Relaxed structures: Fm-3m PtIn2(111) on Fm-3m Pt(110)

5 cells of PtIn2(111) on 8 of Pt(110), with [1-21] along [001]; the film is strained by +0.6% and −1.4% in the plane and +0.7% along its normal. The learned potential PET-MAD placed the film on the substrate, for up to three pairs of terminations. DFT then relaxed up to 6 Å on each side of the interface, with the rest of the substrate held and the rest of the film rigid, and the same atoms of each slab alone.

The interface (40 In and 92 Pt atoms), relaxed in r2SCAN+rVV10:
132
Lattice="0 7.8708 0 -11.131 -3.9354 0 0 0 40.32" pbc="T T F"
Pt -11.12 0.002 7.434
Pt -8.338 0.002 7.434
Pt -5.555 0.002 7.434
Pt -2.772 0.002 7.434
Pt -11.12 3.937 7.434
Pt -8.338 3.937 7.434
Pt -5.555 3.937 7.434
Pt -2.772 3.937 7.434
Pt -9.732 -1.966 8.613
Pt -6.95 -1.966 8.613
Pt -9.732 1.969 8.613
Pt -6.95 1.969 8.613
Pt -4.167 1.969 8.613
Pt -1.384 1.969 8.613
Pt -4.167 5.904 8.613
Pt -1.384 5.904 8.613
Pt -11.127 -3.933 10.112
Pt -11.127 0.002 10.112
Pt -8.345 0.002 10.112
Pt -5.562 0.002 10.112
Pt -2.779 0.002 10.112
Pt -8.345 3.937 10.112
Pt -5.562 3.937 10.112
Pt -2.779 3.937 10.112
Pt -9.738 -1.967 11.497
Pt -6.955 -1.967 11.497
Pt -9.738 1.968 11.497
Pt -6.955 1.968 11.497
Pt -4.172 1.968 11.497
Pt -1.389 1.968 11.497
Pt -4.172 5.904 11.497
Pt -1.389 5.904 11.497
Pt -8.348 0 12.862
Pt -5.566 0 12.862
Pt -2.783 0 12.862
Pt 0 0 12.862
Pt -8.348 3.935 12.862
Pt -5.566 3.935 12.862
Pt -2.783 3.935 12.862
Pt 0 3.935 12.862
Pt -9.732 -1.966 14.238
Pt -1.397 5.903 14.24
Pt -6.948 -1.966 14.279
Pt -9.736 1.975 14.253
Pt -6.946 1.976 14.26
Pt -4.182 1.973 14.264
Pt -1.396 1.975 14.253
Pt -4.181 5.907 14.278
Pt -11.129 0.008 15.624
Pt -8.337 0.012 15.633
Pt -2.791 0.011 15.642
Pt -0.002 0.009 15.619
Pt -8.339 3.951 15.636
Pt -2.79 3.951 15.638
Pt -5.564 -0.006 15.67
Pt -5.561 3.971 15.7
Pt -9.74 -1.956 16.973
Pt -9.727 1.982 17.046
Pt -6.975 2.004 17.017
Pt -4.149 2.002 17.027
Pt -1.383 5.917 16.977
Pt -6.917 -1.957 17.125
Pt -1.402 1.983 17.051
Pt -4.208 5.917 17.126
Pt -11.127 -3.927 18.374
Pt -8.391 -0.05 18.424
Pt -2.732 -0.063 18.447
Pt -11.122 -0.011 18.388
Pt -5.571 0.165 18.409
Pt -8.369 4.005 18.378
Pt -2.752 4.021 18.378
Pt -5.563 3.688 18.677
In -9.89 -2.013 19.846
In -1.171 5.862 19.846
In -7.553 1.953 19.907
In -3.503 1.969 19.912
In -5.492 -1.928 19.964
Pt -9.95 0.59 20.863
Pt -1.092 0.59 20.869
Pt -7.717 4.529 20.995
Pt -3.312 4.536 21.02
Pt -5.524 0.594 21.149
In -9.983 3.197 21.796
In -1.051 3.197 21.802
In -7.778 -0.729 21.888
In -3.263 -0.717 21.901
In -5.521 3.23 21.948
In -9.971 0.662 23.623
In -1.042 0.664 23.625
In -7.748 4.593 23.703
In -3.269 4.596 23.716
In -5.509 0.656 23.802
Pt -9.974 3.266 24.618
Pt -1.05 3.267 24.623
Pt -7.765 -0.658 24.657
Pt -3.262 -0.653 24.666
Pt -5.515 3.296 24.683
In -9.973 -1.983 25.571
In -7.747 1.953 25.571
In -3.294 1.953 25.571
In -5.52 5.888 25.571
In -1.068 5.888 25.571
In -7.747 -0.643 27.407
In -3.294 -0.643 27.407
In -9.973 3.292 27.407
In -5.52 3.292 27.407
In -1.068 3.292 27.407
Pt -9.973 -1.969 28.345
Pt -7.747 1.967 28.345
Pt -3.294 1.967 28.345
Pt -5.52 5.902 28.345
Pt -1.068 5.902 28.345
In -9.97 0.641 29.274
In -5.518 0.641 29.274
In -1.065 0.641 29.274
In -7.744 4.577 29.274
In -3.291 4.577 29.274
In -9.967 -1.957 31.104
In -7.741 1.978 31.104
In -3.289 1.979 31.104
In -5.515 5.914 31.104
In -1.063 5.914 31.104
Pt -9.968 0.655 32.047
Pt -5.515 0.655 32.047
Pt -1.063 0.655 32.047
Pt -7.741 4.59 32.047
Pt -3.289 4.59 32.047
In -7.741 -0.668 32.896
In -3.289 -0.668 32.896
In -9.968 3.268 32.896
In -5.515 3.268 32.896
In -1.063 3.268 32.896

The strained slab of Fm-3m PtIn2(111) alone (40 In and 20 Pt atoms), relaxed in r2SCAN+rVV10:
60
Lattice="0 7.8708 0 -11.131 -3.9354 0 0 0 25.92" pbc="T T F"
In -9.958 -1.939 6.531
In -5.505 -1.939 6.531
In -7.731 1.996 6.531
In -3.279 1.996 6.531
In -1.053 5.931 6.531
Pt -9.954 0.684 7.432
Pt -5.502 0.684 7.432
Pt -1.05 0.684 7.432
Pt -7.728 4.62 7.432
Pt -3.276 4.62 7.432
In -7.73 -0.645 8.332
In -3.277 -0.645 8.332
In -9.956 3.29 8.332
In -5.503 3.29 8.332
In -1.051 3.29 8.332
In -9.945 0.681 10.182
In -5.493 0.681 10.182
In -1.041 0.681 10.182
In -7.719 4.616 10.182
In -3.267 4.616 10.182
Pt -7.732 -0.651 11.102
Pt -3.28 -0.651 11.102
Pt -9.958 3.284 11.102
Pt -5.506 3.284 11.102
Pt -1.054 3.284 11.102
In -9.963 -1.974 12.035
In -7.737 1.962 12.035
In -3.285 1.962 12.035
In -5.511 5.897 12.035
In -1.058 5.897 12.035
In -7.737 -0.634 13.87
In -3.285 -0.634 13.87
In -9.963 3.301 13.87
In -5.511 3.301 13.87
In -1.058 3.301 13.87
Pt -9.963 -1.96 14.809
Pt -7.737 1.976 14.809
Pt -3.285 1.976 14.809
Pt -5.511 5.911 14.809
Pt -1.059 5.911 14.809
In -9.96 0.65 15.738
In -5.508 0.65 15.738
In -1.056 0.65 15.738
In -7.734 4.585 15.738
In -3.282 4.585 15.738
In -9.958 -1.948 17.567
In -7.732 1.988 17.567
In -3.28 1.988 17.567
In -5.506 5.923 17.567
In -1.053 5.923 17.567
Pt -9.958 0.664 18.51
Pt -5.506 0.664 18.51
Pt -1.053 0.664 18.51
Pt -7.732 4.599 18.51
Pt -3.28 4.599 18.51
In -7.732 -0.659 19.36
In -3.28 -0.659 19.36
In -9.958 3.277 19.36
In -5.506 3.277 19.36
In -1.053 3.277 19.36
